Relaxed structures from a DFT study of Zn on Ge's site in free-standing monolayer GeSe (puckered)

They can include metastable forms and reference structures, such as a clean host or a free molecule. Learned potentials proposed many of the starting structures, and made any amorphous part.

A slab (Ge49Se50Zn, charge +2), relaxed in r2SCAN+rVV10:
100
Lattice="18.8253 0 0 0 23.1651 0 0 0 19" pbc="T T F"
Se 1.068 1.737 7.784
Ge 18.8 4.056 8.169
Ge 3.703 9.064 8.35
Ge 11.343 13.73 8.336
Ge 15.097 13.765 8.332
Ge 15.089 18.456 8.32
Ge 3.853 0.082 8.448
Ge 11.265 4.607 8.434
Se 17.019 7.383 8.447
Ge 0.052 9.167 8.355
Ge 7.506 9.162 8.38
Ge 15.108 9.162 8.379
Ge 11.3 9.317 8.391
Se 9.399 12.06 8.428
Ge 0.008 13.796 8.363
Ge 3.773 13.846 8.355
Ge 7.503 13.83 8.35
Ge 0.01 18.455 8.372
Ge 3.752 18.462 8.421
Ge 7.55 18.471 8.416
Ge 11.295 18.486 8.374
Se 17.045 21.674 8.447
Ge 11.247 23.143 8.445
Ge 14.943 0.123 8.453
Ge 7.689 4.732 8.503
Ge 14.952 4.673 8.472
Se 5.563 7.255 8.476
Se 13.154 7.538 8.476
Se 9.428 7.555 8.52
Se 13.252 11.968 8.493
Se 16.96 12.045 8.524
Se 1.911 12.096 8.476
Se 5.635 12.098 8.516
Se 1.872 16.729 8.542
Se 9.435 16.722 8.536
Se 16.965 16.732 8.521
Se 5.645 16.757 8.52
Se 13.194 16.765 8.504
Se 13.169 21.428 8.53
Ge 7.492 23.138 8.455
Se 16.681 2.811 8.62
Se 9.418 2.877 8.632
Se 5.691 3.153 8.55
Se 1.832 7.364 8.567
Se 9.37 21.42 8.596
Se 13.131 2.912 8.666
Ge 3.986 4.988 8.681
Se 5.618 21.408 8.679
Se 1.926 21.501 8.682
Ge 0.113 23.067 8.978
Zn 1.75 2.217 10.315
Se 0.574 4.342 10.612
Se 3.702 0.901 10.84
Se 3.756 9.713 10.791
Se 0.055 9.796 10.808
Se 7.503 9.759 10.808
Se 11.334 14.32 10.795
Se 0 14.37 10.83
Se 3.767 14.419 10.825
Se 7.536 14.4 10.815
Se 15.067 14.388 10.786
Se 11.308 19.077 10.836
Se 15.115 19.14 10.761
Se 18.814 19.108 10.844
Se 11.257 0.516 10.926
Se 14.987 0.534 10.938
Se 7.461 0.631 10.897
Se 11.279 5.263 10.878
Se 15.036 5.396 10.916
Ge 16.77 7.215 10.896
Se 15.186 9.592 10.902
Se 11.294 9.85 10.875
Ge 1.934 11.511 10.931
Ge 13.247 11.461 10.947
Ge 9.37 11.555 10.901
Se 3.753 19.016 10.901
Se 7.534 19.024 10.891
Ge 5.683 2.484 11.009
Se 7.601 5.273 10.98
Ge 1.727 6.595 11
Ge 5.746 7.017 11.035
Ge 9.453 7.019 11.023
Ge 13.077 7.051 10.963
Ge 5.602 11.478 10.968
Ge 16.996 11.471 10.989
Ge 1.87 16.115 11.003
Ge 5.654 16.14 10.979
Ge 9.45 16.087 10.98
Ge 13.19 16.098 10.954
Ge 16.952 16.104 10.98
Ge 9.406 20.777 11.049
Ge 13.175 20.823 10.978
Ge 16.956 20.852 10.965
Ge 9.396 2.277 11.091
Ge 13.092 2.259 11.125
Ge 16.78 2.349 11.109
Se 3.894 5.257 11.148
Ge 5.656 20.746 11.114
Se 18.759 0.665 11.216
Ge 1.917 20.736 11.156

A slab (Ge49Se50Zn, charge +2), relaxed in r2SCAN+rVV10:
100
Lattice="18.8253 0 0 0 23.1651 0 0 0 19" pbc="T T F"
Se 1.067 1.738 7.783
Ge 18.797 4.058 8.159
Ge 3.697 9.072 8.35
Ge 11.339 13.736 8.342
Ge 15.091 13.77 8.341
Ge 15.084 18.459 8.323
Ge 3.848 0.084 8.442
Ge 14.941 0.133 8.45
Ge 11.258 4.617 8.429
Se 17.014 7.397 8.443
Ge 0.049 9.178 8.357
Ge 7.498 9.168 8.374
Ge 15.103 9.17 8.373
Ge 11.294 9.32 8.39
Se 9.395 12.067 8.435
Ge 0.003 13.804 8.374
Ge 7.501 13.839 8.355
Ge 3.768 13.857 8.363
Ge 0.003 18.457 8.378
Ge 3.747 18.464 8.425
Ge 7.547 18.476 8.418
Ge 11.291 18.49 8.375
Se 17.042 21.68 8.442
Ge 7.486 23.141 8.446
Ge 11.244 23.15 8.438
Se 5.683 3.158 8.546
Ge 7.681 4.738 8.497
Ge 14.949 4.68 8.467
Se 5.557 7.261 8.476
Se 13.149 7.544 8.472
Se 9.422 7.559 8.515
Se 13.248 11.972 8.505
Se 1.907 12.106 8.483
Se 5.63 12.109 8.518
Se 16.955 12.05 8.531
Se 1.866 16.731 8.55
Se 9.432 16.727 8.542
Se 16.959 16.734 8.531
Se 5.641 16.762 8.527
Se 13.189 16.768 8.51
Se 13.168 21.437 8.525
Se 16.678 2.814 8.613
Se 9.412 2.884 8.621
Se 1.827 7.371 8.566
Se 9.367 21.427 8.588
Se 13.124 2.922 8.656
Ge 3.979 4.992 8.679
Se 5.612 21.408 8.669
Se 1.917 21.507 8.677
Ge 0.105 23.073 8.98
Zn 1.744 2.218 10.309
Se 0.573 4.346 10.601
Se 3.699 0.903 10.832
Se 3.752 9.719 10.791
Se 0.051 9.802 10.811
Se 7.497 9.764 10.804
Se 11.33 14.326 10.8
Se 3.764 14.426 10.834
Se 7.533 14.407 10.82
Se 15.061 14.392 10.796
Se 18.82 14.374 10.841
Se 11.305 19.089 10.834
Se 15.111 19.15 10.761
Se 18.808 19.116 10.848
Se 11.253 0.525 10.918
Se 14.983 0.546 10.933
Se 7.457 0.635 10.888
Se 11.275 5.269 10.873
Se 15.03 5.4 10.912
Ge 16.768 7.217 10.894
Se 15.185 9.587 10.897
Se 11.288 9.849 10.877
Ge 1.931 11.516 10.937
Ge 9.363 11.555 10.906
Se 3.747 19.026 10.902
Se 7.53 19.036 10.89
Ge 5.678 2.487 11.006
Se 7.598 5.275 10.975
Ge 1.72 6.599 11.001
Ge 5.741 7.018 11.035
Ge 9.447 7.024 11.018
Ge 13.073 7.056 10.959
Ge 5.597 11.484 10.969
Ge 13.242 11.456 10.955
Ge 16.989 11.471 10.994
Ge 1.865 16.12 11.012
Ge 5.651 16.147 10.987
Ge 9.447 16.094 10.986
Ge 13.185 16.104 10.96
Ge 16.946 16.109 10.99
Ge 9.402 20.789 11.043
Ge 13.172 20.834 10.974
Ge 16.951 20.863 10.964
Ge 9.39 2.284 11.08
Ge 13.087 2.27 11.116
Ge 16.777 2.363 11.104
Se 3.889 5.261 11.143
Ge 5.651 20.759 11.107
Se 18.755 0.676 11.217
Ge 1.911 20.745 11.154

A slab (Ge49Se50Zn, charge +2), relaxed in r2SCAN+rVV10:
100
Lattice="18.8253 0 0 0 23.1651 0 0 0 19" pbc="T T F"
Ge 11.296 18.49 8.042
Ge 0.001 13.82 8.083
Ge 3.765 13.82 8.082
Ge 7.53 13.807 8.078
Ge 11.296 13.799 8.081
Ge 15.061 13.807 8.079
Se 9.415 16.749 8.127
Se 13.177 16.748 8.127
Se 1.883 16.766 8.133
Se 5.646 16.761 8.131
Se 16.946 16.76 8.131
Ge 0 18.507 8.063
Ge 3.766 18.507 8.063
Ge 7.535 18.492 8.052
Ge 15.057 18.492 8.053
Ge 7.536 0.008 8.238
Ge 11.296 0.008 8.236
Ge 15.056 0.008 8.24
Se 1.882 3.057 8.184
Se 9.414 21.432 8.249
Ge 3.814 4.703 8.346
Ge 18.778 4.704 8.349
Ge -0.001 9.185 8.285
Ge 3.767 9.186 8.284
Ge 7.522 9.209 8.311
Ge 11.296 9.218 8.304
Ge 15.07 9.208 8.311
Se 1.883 12.09 8.253
Se 5.644 12.083 8.253
Se 9.409 12.068 8.253
Se 13.182 12.068 8.254
Se 16.947 12.083 8.254
Se 5.66 21.414 8.278
Se 13.179 21.432 8.251
Se 16.931 21.414 8.279
Se 1.883 21.458 8.295
Ge 3.815 23.162 8.279
Ge 18.776 23.162 8.279
Se 5.649 2.902 8.385
Se 9.421 2.889 8.427
Se 13.171 2.89 8.427
Se 16.942 2.904 8.385
Ge 7.543 4.629 8.372
Ge 11.296 4.633 8.372
Ge 15.048 4.63 8.375
Se 1.883 7.445 8.436
Se 9.411 7.487 8.443
Se 13.18 7.486 8.443
Se 5.649 7.464 8.469
Se 16.942 7.462 8.469
Zn 1.884 1.784 10.195
Se 0.001 14.47 10.543
Se 3.766 14.47 10.543
Se 7.531 14.461 10.537
Se 11.295 14.451 10.539
Se 15.06 14.461 10.538
Se 7.542 19.029 10.544
Se 11.296 19.045 10.531
Se 15.05 19.028 10.545
Ge 1.883 16.208 10.592
Ge 5.651 16.202 10.591
Ge 9.415 16.193 10.589
Ge 13.176 16.192 10.59
Ge 16.941 16.202 10.591
Se 0.001 19.038 10.557
Se 3.765 19.039 10.557
Se 7.541 0.528 10.713
Se 11.296 0.497 10.72
Se 15.05 0.529 10.715
Se 0.006 9.858 10.723
Se 3.76 9.858 10.723
Se 11.296 9.86 10.748
Ge 1.883 11.598 10.739
Ge 5.638 11.598 10.742
Ge 9.409 11.599 10.746
Ge 13.182 11.599 10.747
Ge 16.954 11.597 10.743
Ge 1.883 20.777 10.729
Ge 5.662 20.755 10.722
Ge 9.415 20.775 10.692
Ge 13.176 20.774 10.694
Ge 16.93 20.754 10.723
Se 3.833 0.536 10.785
Se 18.759 0.537 10.785
Se 0.02 5.119 10.824
Se 3.746 5.118 10.822
Se 7.537 5.172 10.84
Se 11.295 5.194 10.835
Se 15.055 5.172 10.843
Se 7.523 9.86 10.75
Se 15.068 9.86 10.751
Ge 9.426 2.24 10.888
Ge 13.165 2.24 10.888
Ge 5.676 2.291 10.858
Ge 16.916 2.293 10.858
Ge 1.884 6.878 10.92
Ge 9.41 6.927 10.928
Ge 13.181 6.928 10.928
Ge 5.632 6.879 10.958
Ge 16.959 6.88 10.958

A slab (Ge49Se50Zn), relaxed in r2SCAN+rVV10:
100
Lattice="18.8253 0 0 0 23.1651 0 0 0 19" pbc="T T F"
Se 1.883 3.022 8.019
Ge 3.831 4.665 8.127
Ge 18.761 4.665 8.127
Ge 7.551 4.598 8.213
Ge 11.296 4.605 8.231
Ge 15.041 4.597 8.212
Se 5.663 2.873 8.299
Se 16.928 2.872 8.3
Ge 3.77 9.246 8.309
Ge 18.821 9.246 8.309
Ge 7.522 9.261 8.336
Ge 11.296 9.271 8.326
Ge 15.069 9.262 8.337
Ge 3.82 23.096 8.295
Ge 7.543 23.087 8.26
Ge 11.296 23.083 8.265
Ge 15.049 23.086 8.26
Ge 18.771 23.096 8.296
Se 9.426 2.867 8.362
Se 13.166 2.867 8.361
Se 1.883 7.515 8.39
Se 5.649 7.522 8.437
Se 9.412 7.541 8.415
Se 13.179 7.541 8.415
Se 16.942 7.522 8.437
Ge 0.002 13.873 8.384
Ge 3.765 13.872 8.383
Ge 7.529 13.868 8.389
Ge 11.296 13.865 8.398
Ge 15.062 13.868 8.388
Ge 0.003 18.486 8.367
Ge 3.764 18.486 8.367
Ge 7.533 18.472 8.369
Ge 11.296 18.468 8.363
Ge 15.059 18.472 8.37
Se 9.416 21.357 8.44
Se 13.176 21.356 8.44
Se 1.883 12.145 8.503
Se 5.646 12.144 8.509
Se 9.41 12.138 8.517
Se 13.181 12.138 8.517
Se 16.946 12.144 8.509
Se 9.412 16.743 8.522
Se 13.179 16.743 8.522
Se 1.883 16.76 8.521
Se 5.644 16.757 8.52
Se 16.948 16.757 8.52
Se 1.883 21.409 8.454
Se 5.662 21.351 8.453
Se 16.93 21.351 8.453
Zn 1.884 1.857 10.075
Se 0.031 5.088 10.612
Se 3.735 5.088 10.611
Se 7.537 0.584 10.689
Se 11.296 0.554 10.704
Se 15.055 0.583 10.689
Se 7.534 5.163 10.678
Se 11.296 5.186 10.689
Se 15.057 5.162 10.678
Se 3.814 0.623 10.752
Se 18.778 0.623 10.753
Ge 9.424 2.29 10.822
Ge 13.169 2.289 10.821
Ge 5.676 2.35 10.772
Ge 16.916 2.35 10.773
Ge 1.883 6.833 10.816
Se 0.007 9.786 10.776
Se 3.759 9.786 10.776
Se 7.523 9.79 10.803
Se 11.296 9.794 10.798
Se 15.069 9.79 10.804
Se 0.003 14.447 10.842
Se 3.763 14.447 10.842
Se 7.526 14.444 10.847
Se 15.066 14.444 10.847
Se 0.006 19.109 10.813
Se 3.76 19.11 10.813
Se 7.533 19.089 10.817
Se 11.296 19.096 10.809
Se 15.058 19.089 10.817
Ge 5.614 6.834 10.87
Ge 16.977 6.834 10.87
Ge 9.406 6.902 10.853
Ge 13.185 6.902 10.853
Ge 1.883 11.514 10.947
Se 11.296 14.438 10.856
Ge 5.657 20.822 10.923
Ge 9.414 20.826 10.91
Ge 13.178 20.826 10.91
Ge 16.935 20.822 10.922
Ge 1.883 20.852 10.916
Ge 5.636 11.513 10.954
Ge 9.408 11.516 10.964
Ge 13.183 11.516 10.964
Ge 16.955 11.514 10.954
Ge 1.883 16.177 10.978
Ge 5.644 16.175 10.977
Ge 9.412 16.169 10.981
Ge 13.18 16.168 10.981
Ge 16.947 16.175 10.977

A slab (Ge49Se50Zn, charge +1, net moment 1 μB), relaxed in r2SCAN+rVV10:
100
Lattice="18.8253 0 0 0 23.1651 0 0 0 19" pbc="T T F"
Se 1.882 3.036 8.094
Ge 3.822 4.682 8.227
Ge 18.769 4.683 8.229
Ge 0.001 13.843 8.2
Ge 3.766 13.843 8.2
Ge 7.531 13.835 8.202
Ge 11.296 13.83 8.209
Ge 15.061 13.835 8.202
Ge 0.002 18.499 8.184
Ge 3.765 18.499 8.183
Ge 7.533 18.485 8.182
Ge 11.296 18.483 8.176
Ge 15.058 18.486 8.184
Ge 7.54 23.139 8.238
Ge 11.296 23.134 8.24
Ge 15.052 23.137 8.239
Se 5.659 2.887 8.336
Se 16.933 2.888 8.339
Ge 7.548 4.615 8.29
Ge 11.296 4.621 8.303
Ge 15.044 4.615 8.292
Ge 3.769 9.213 8.28
Ge 7.523 9.229 8.309
Ge 11.296 9.238 8.301
Ge 15.068 9.23 8.31
Ge 18.822 9.213 8.28
Se 1.883 12.114 8.347
Se 9.414 16.748 8.29
Se 13.178 16.749 8.291
Se 1.883 16.764 8.292
Se 5.645 16.76 8.291
Se 16.947 16.761 8.291
Se 5.661 21.389 8.344
Se 9.415 21.399 8.326
Se 13.177 21.398 8.326
Se 16.931 21.389 8.345
Ge 3.818 23.139 8.275
Ge 18.774 23.139 8.277
Se 9.424 2.881 8.393
Se 13.167 2.88 8.394
Se 1.883 7.479 8.402
Se 5.65 7.489 8.443
Se 9.412 7.508 8.421
Se 13.179 7.508 8.422
Se 16.942 7.489 8.444
Se 5.646 12.11 8.352
Se 9.41 12.101 8.359
Se 13.181 12.1 8.359
Se 16.945 12.11 8.352
Se 1.883 21.441 8.353
Zn 1.883 1.819 10.128
Se 11.296 19.067 10.645
Se 11.296 0.522 10.706
Se 7.539 0.554 10.694
Se 15.053 0.552 10.695
Se 0.026 5.103 10.71
Se 3.74 5.103 10.708
Se 0.007 9.827 10.732
Se 3.759 9.827 10.732
Se 11.296 14.449 10.665
Se 0.002 14.459 10.658
Se 3.764 14.458 10.658
Se 7.529 14.455 10.659
Se 15.063 14.455 10.659
Ge 5.647 16.19 10.75
Ge 16.945 16.19 10.75
Se 0.005 19.071 10.655
Se 3.762 19.071 10.654
Se 7.536 19.055 10.653
Se 15.055 19.055 10.655
Se 3.823 0.579 10.761
Se 18.768 0.578 10.763
Ge 5.676 2.321 10.808
Ge 16.916 2.319 10.811
Se 7.534 5.168 10.758
Se 11.296 5.191 10.765
Se 15.057 5.169 10.759
Se 7.523 9.829 10.76
Se 11.296 9.83 10.758
Se 15.068 9.829 10.761
Ge 1.883 11.563 10.815
Ge 5.638 11.562 10.822
Ge 9.409 11.563 10.832
Ge 13.182 11.563 10.832
Ge 16.954 11.562 10.822
Ge 1.883 16.193 10.75
Ge 9.413 16.184 10.751
Ge 13.178 16.184 10.751
Ge 1.884 20.811 10.798
Ge 5.659 20.785 10.799
Ge 9.414 20.796 10.781
Ge 13.178 20.796 10.781
Ge 16.934 20.785 10.8
Ge 9.425 2.262 10.852
Ge 13.167 2.262 10.853
Ge 1.883 6.857 10.857
Ge 5.621 6.858 10.905
Ge 9.407 6.916 10.885
Ge 13.184 6.917 10.886
Ge 16.97 6.859 10.906

A slab (Ge49Se50Zn), relaxed in HSE06:
100
Lattice="18.9911 0 0 0 23.0254 0 0 0 19" pbc="T T F"
Se 1.899 2.999 8.06
Ge 3.856 4.645 8.153
Ge 7.61 4.575 8.229
Ge 11.395 4.583 8.242
Ge 15.18 4.575 8.229
Ge 18.933 4.645 8.153
Se 5.706 2.849 8.309
Se 17.083 2.85 8.31
Ge 3.805 9.2 8.3
Ge 7.594 9.211 8.326
Ge 11.395 9.212 8.319
Ge 15.196 9.211 8.326
Ge 18.985 9.2 8.3
Ge 11.395 18.363 8.347
Ge 3.864 22.952 8.297
Ge 7.61 22.962 8.27
Ge 11.395 22.962 8.277
Ge 15.18 22.961 8.27
Ge 18.926 22.952 8.297
Se 9.506 2.845 8.358
Se 13.284 2.845 8.358
Se 1.899 7.47 8.37
Se 5.701 7.474 8.414
Se 9.494 7.482 8.4
Se 13.295 7.483 8.4
Se 17.089 7.474 8.414
Ge 0.001 13.795 8.36
Ge 3.798 13.795 8.36
Ge 7.596 13.79 8.365
Ge 11.395 13.788 8.374
Ge 15.193 13.79 8.365
Ge 0.001 18.384 8.351
Ge 3.798 18.384 8.351
Ge 7.602 18.367 8.354
Ge 15.188 18.368 8.355
Se 5.721 21.209 8.432
Se 9.5 21.23 8.424
Se 13.29 21.23 8.424
Se 17.069 21.208 8.432
Se 1.899 21.269 8.43
Se 1.899 12.065 8.464
Se 5.696 12.064 8.468
Se 9.494 12.058 8.475
Se 13.296 12.058 8.475
Se 17.094 12.064 8.468
Se 5.695 16.65 8.479
Se 9.497 16.634 8.481
Se 13.292 16.634 8.481
Se 1.899 16.655 8.48
Se 17.095 16.65 8.48
Zn 1.9 1.802 10.117
Se 0.023 5.086 10.631
Se 3.775 5.086 10.631
Se 11.395 0.547 10.718
Se 7.603 0.573 10.704
Se 15.187 0.573 10.704
Se 7.596 5.13 10.692
Se 11.395 5.149 10.701
Se 15.193 5.131 10.692
Se 3.863 0.573 10.763
Se 18.927 0.574 10.763
Ge 5.719 2.333 10.778
Ge 9.505 2.286 10.817
Ge 13.286 2.286 10.818
Ge 17.071 2.333 10.778
Ge 1.899 6.828 10.804
Ge 9.489 6.869 10.841
Ge 13.301 6.87 10.842
Se 0.006 9.731 10.766
Se 3.793 9.731 10.766
Se 7.591 9.735 10.79
Se 11.395 9.735 10.787
Se 15.198 9.736 10.791
Se 7.593 14.35 10.824
Se 11.395 14.342 10.833
Se 15.197 14.35 10.824
Se 0.002 14.353 10.819
Se 3.796 14.353 10.819
Se 0.004 18.978 10.801
Se 3.795 18.978 10.801
Se 7.605 18.955 10.805
Se 11.395 18.966 10.796
Se 15.185 18.955 10.806
Ge 5.672 6.825 10.854
Ge 17.118 6.825 10.854
Ge 1.899 11.461 10.912
Ge 5.688 11.461 10.917
Ge 9.493 11.463 10.925
Ge 13.296 11.463 10.925
Ge 17.102 11.461 10.917
Ge 1.899 16.085 10.937
Ge 5.695 16.082 10.936
Ge 9.495 16.075 10.94
Ge 13.294 16.075 10.94
Ge 17.095 16.082 10.937
Ge 1.9 20.72 10.891
Ge 5.712 20.687 10.901
Ge 9.498 20.698 10.89
Ge 13.292 20.698 10.89
Ge 17.079 20.688 10.901

A slab (Ge49Se50Zn, charge -1, net moment 1 μB), relaxed in r2SCAN+rVV10:
100
Lattice="18.8253 0 0 0 23.1651 0 0 0 19" pbc="T T F"
Se 1.839 2.932 7.865
Se 5.716 7.671 7.858
Ge 7.496 4.497 8.029
Ge 11.243 4.536 8.036
Ge 18.765 4.516 7.992
Ge 3.635 9.119 8.048
Ge 11.313 9.285 8.016
Ge 7.584 9.388 7.955
Ge 15.004 4.527 8.054
Se 9.413 7.584 8.087
Ge 15.095 9.258 8.091
Ge 3.733 13.881 8.14
Ge 7.502 13.908 8.111
Ge 11.322 13.936 8.148
Ge 15.129 13.854 8.145
Ge 11.296 23.049 8.126
Ge 3.805 0.01 8.202
Se 9.394 2.791 8.225
Se 13.116 2.818 8.232
Se 16.846 2.782 8.203
Se 13.179 7.55 8.164
Se 16.932 7.483 8.233
Ge 0.151 9.005 8.199
Se 5.62 12.161 8.219
Se 9.422 12.222 8.225
Se 13.201 12.182 8.237
Ge 0.016 13.86 8.169
Ge 7.524 18.515 8.178
Ge 11.319 18.478 8.166
Ge 15.097 18.527 8.197
Ge 0.004 18.553 8.202
Ge 3.739 18.554 8.195
Ge 7.545 23.06 8.153
Ge 15.045 23.113 8.17
Ge 0.028 0.152 8.268
Se 1.881 12.141 8.29
Se 16.996 12.097 8.283
Se 1.871 16.812 8.326
Se 5.616 16.814 8.296
Se 9.41 16.761 8.267
Se 13.231 16.768 8.29
Se 16.971 16.801 8.331
Se 9.426 21.314 8.262
Se 13.176 21.334 8.29
Se 5.651 21.354 8.278
Se 1.869 21.509 8.339
Se 16.981 21.482 8.342
Se 5.626 2.831 8.386
Se 1.975 7.206 8.488
Ge 3.883 4.691 8.797
Ge 5.351 6.622 10.105
Zn 1.972 2.226 10.201
Se 7.473 5.297 10.406
Se 7.513 9.797 10.442
Se 18.602 5.028 10.524
Se 11.211 5.238 10.454
Se 14.95 5.176 10.498
Ge 9.355 7.007 10.541
Se 3.804 9.744 10.495
Se 11.285 9.843 10.484
Se 7.589 0.438 10.602
Se 11.277 0.511 10.573
Se 15.003 0.533 10.61
Se 3.797 0.56 10.647
Ge 13.11 6.928 10.609
Se 0.043 9.731 10.61
Se 15.058 9.812 10.552
Se 0.014 14.446 10.623
Se 15.096 14.429 10.601
Se 3.762 14.459 10.597
Se 7.51 14.46 10.571
Se 11.311 14.466 10.607
Se 11.308 19.02 10.619
Se 0.006 19.147 10.646
Se 3.746 19.139 10.644
Se 7.528 19.067 10.631
Se 15.086 19.108 10.648
Se 0.033 0.773 10.713
Ge 9.396 2.223 10.686
Ge 13.133 2.255 10.697
Ge 16.873 2.334 10.693
Ge 16.858 6.845 10.676
Ge 1.929 11.453 10.725
Ge 5.63 11.503 10.655
Ge 9.381 11.539 10.659
Ge 16.992 11.476 10.726
Ge 13.18 11.553 10.676
Ge 5.635 16.191 10.738
Ge 9.403 16.185 10.715
Ge 13.219 16.172 10.737
Ge 5.656 20.84 10.735
Ge 9.431 20.768 10.728
Ge 13.169 20.79 10.746
Ge 5.709 2.199 10.823
Ge 1.885 16.183 10.766
Ge 16.963 16.17 10.772
Ge 1.88 20.903 10.776
Ge 16.95 20.876 10.775
Ge 1.793 6.427 10.979
Se 3.111 4.226 11.142

A slab (Ge49Se50Zn, charge -1, net moment 1 μB), relaxed in r2SCAN+rVV10:
100
Lattice="18.8253 0 0 0 23.1651 0 0 0 19" pbc="T T F"
Se 1.846 2.937 7.858
Se 5.73 7.688 7.858
Ge 7.509 4.512 8.032
Ge 18.777 4.527 7.988
Ge 11.254 4.55 8.039
Ge 3.648 9.134 8.046
Ge 11.326 9.298 8.017
Ge 7.6 9.404 7.955
Ge 15.014 4.541 8.055
Se 9.426 7.598 8.089
Ge 15.107 9.271 8.091
Ge 3.746 13.893 8.135
Ge 7.515 13.921 8.108
Ge 11.336 13.95 8.145
Ge 15.143 13.867 8.141
Ge 11.308 23.061 8.124
Ge 3.819 0.024 8.197
Se 9.406 2.805 8.227
Se 13.128 2.832 8.232
Se 16.857 2.796 8.201
Se 16.943 7.495 8.232
Se 13.191 7.563 8.166
Ge 0.165 9.014 8.198
Se 5.633 12.173 8.217
Se 9.436 12.236 8.223
Se 13.215 12.196 8.235
Ge 0.029 13.872 8.164
Ge 7.537 18.529 8.173
Ge 11.333 18.491 8.161
Ge 15.11 18.54 8.191
Ge 0.017 18.567 8.194
Ge 3.752 18.569 8.189
Ge 7.559 23.073 8.151
Ge 15.057 23.128 8.167
Ge 0.039 0.169 8.263
Se 17.009 12.109 8.281
Se 1.894 12.152 8.287
Se 1.883 16.826 8.319
Se 5.629 16.827 8.289
Se 9.423 16.775 8.26
Se 13.244 16.78 8.284
Se 16.984 16.815 8.325
Se 9.439 21.325 8.259
Se 13.188 21.347 8.287
Se 5.666 21.367 8.271
Se 1.882 21.526 8.331
Se 16.992 21.496 8.337
Se 5.642 2.844 8.388
Se 1.991 7.217 8.487
Ge 3.893 4.7 8.796
Ge 5.354 6.624 10.095
Zn 1.986 2.234 10.194
Se 7.483 5.313 10.409
Se 7.527 9.815 10.441
Se 18.612 5.039 10.52
Se 14.96 5.189 10.499
Se 11.221 5.252 10.457
Ge 9.366 7.023 10.543
Se 3.82 9.755 10.494
Se 11.298 9.859 10.484
Se 7.602 0.448 10.601
Se 11.289 0.521 10.571
Se 15.015 0.546 10.608
Se 3.811 0.57 10.643
Ge 13.121 6.942 10.611
Se 0.056 9.743 10.609
Se 15.07 9.826 10.552
Se 15.111 14.443 10.597
Se 0.028 14.46 10.617
Se 3.773 14.474 10.591
Se 7.522 14.476 10.567
Se 11.324 14.481 10.604
Se 11.321 19.031 10.614
Se 7.54 19.079 10.627
Se 15.099 19.12 10.642
Se 0.019 19.163 10.639
Se 3.758 19.154 10.637
Se 0.045 0.784 10.709
Ge 9.409 2.232 10.687
Ge 13.144 2.266 10.697
Ge 16.885 2.345 10.691
Ge 16.87 6.857 10.675
Ge 1.942 11.464 10.722
Ge 5.642 11.518 10.653
Ge 17.006 11.489 10.724
Ge 9.396 11.556 10.658
Ge 13.194 11.569 10.674
Ge 5.646 16.207 10.732
Ge 9.416 16.2 10.709
Ge 13.233 16.187 10.732
Ge 9.444 20.779 10.724
Ge 13.182 20.801 10.742
Ge 5.669 20.854 10.728
Ge 5.723 2.209 10.824
Ge 1.897 16.199 10.759
Ge 16.977 16.185 10.766
Ge 1.892 20.919 10.768
Ge 16.962 20.891 10.769
Ge 1.803 6.435 10.976
Se 3.115 4.231 11.142

A slab (Ge49Se50Zn, charge -2), relaxed in r2SCAN+rVV10:
100
Lattice="18.8253 0 0 0 23.1651 0 0 0 19" pbc="T T F"
Se 1.676 2.484 7.848
Ge 18.788 4.315 7.953
Se 5.742 7.707 8.012
Ge 7.545 4.516 8.14
Ge 11.268 4.529 8.078
Ge 14.988 4.552 8.084
Ge 11.31 9.331 8.112
Ge 15.121 9.277 8.148
Ge 7.588 9.421 8.068
Se 16.773 2.766 8.22
Se 9.432 7.627 8.207
Se 13.186 7.598 8.226
Ge 3.667 9.151 8.166
Ge 3.741 13.891 8.246
Ge 7.482 13.921 8.238
Ge 15.139 13.92 8.245
Ge 15.067 22.903 8.152
Ge 11.307 23.003 8.195
Ge 7.566 23.082 8.224
Ge 3.861 0.075 8.273
Ge 0.101 0.38 8.257
Se 9.45 2.774 8.259
Se 13.135 2.818 8.255
Se 16.963 7.503 8.261
Ge 0.178 9.053 8.272
Se 5.613 12.159 8.337
Se 13.22 12.242 8.338
Se 9.422 12.268 8.329
Ge 0.023 13.905 8.257
Ge 11.323 13.99 8.28
Ge 11.292 18.442 8.278
Ge 7.521 18.502 8.286
Ge 0.033 18.614 8.274
Ge 3.744 18.579 8.262
Ge 15.097 18.619 8.33
Se 16.894 21.22 8.331
Se 5.686 21.375 8.344
Se 1.89 21.643 8.321
Se 1.875 12.172 8.382
Se 16.998 12.155 8.379
Se 9.378 16.723 8.389
Se 1.894 16.835 8.409
Se 5.603 16.826 8.405
Se 13.205 16.77 8.392
Se 16.986 16.886 8.392
Se 13.122 21.232 8.377
Se 9.414 21.312 8.353
Se 5.663 2.903 8.469
Se 1.974 7.253 8.537
Ge 4.036 4.892 8.871
Zn 2.015 2.25 10.268
Ge 5.422 6.601 10.28
Se 18.606 4.956 10.467
Se 11.256 5.234 10.5
Se 14.953 5.192 10.525
Se 7.553 5.268 10.512
Se 11.307 0.497 10.627
Se 15.024 0.452 10.581
Se 3.788 9.759 10.618
Se 7.535 9.833 10.553
Se 15.082 9.821 10.609
Se 11.307 9.897 10.577
Se 7.615 0.485 10.665
Se 3.842 0.59 10.726
Ge 9.446 2.241 10.717
Ge 13.192 2.197 10.708
Ge 16.835 2.293 10.722
Ge 16.907 6.798 10.679
Ge 13.123 6.943 10.661
Ge 9.392 6.989 10.654
Se 0.035 9.763 10.688
Se 0.016 14.507 10.702
Se 3.753 14.469 10.702
Se 7.476 14.46 10.702
Se 11.3 14.462 10.742
Se 15.119 14.51 10.694
Se 11.257 18.994 10.734
Se 7.509 19.074 10.731
Se 0.048 19.199 10.709
Se 3.724 19.233 10.689
Se 0.028 0.803 10.757
Ge 1.927 11.475 10.818
Ge 5.628 11.506 10.776
Ge 16.995 11.502 10.812
Ge 9.387 11.582 10.759
Ge 13.214 11.58 10.764
Ge 1.895 16.224 10.844
Ge 5.614 16.201 10.847
Ge 9.387 16.17 10.838
Ge 13.206 16.219 10.826
Ge 16.978 16.259 10.829
Se 15.042 19.039 10.807
Ge 13.142 20.738 10.845
Ge 9.411 20.766 10.82
Ge 5.661 20.887 10.795
Ge 16.919 20.869 10.76
Ge 1.864 21.025 10.759
Ge 5.743 2.263 10.885
Ge 1.743 6.394 10.999
Se 3.1 4.244 11.152
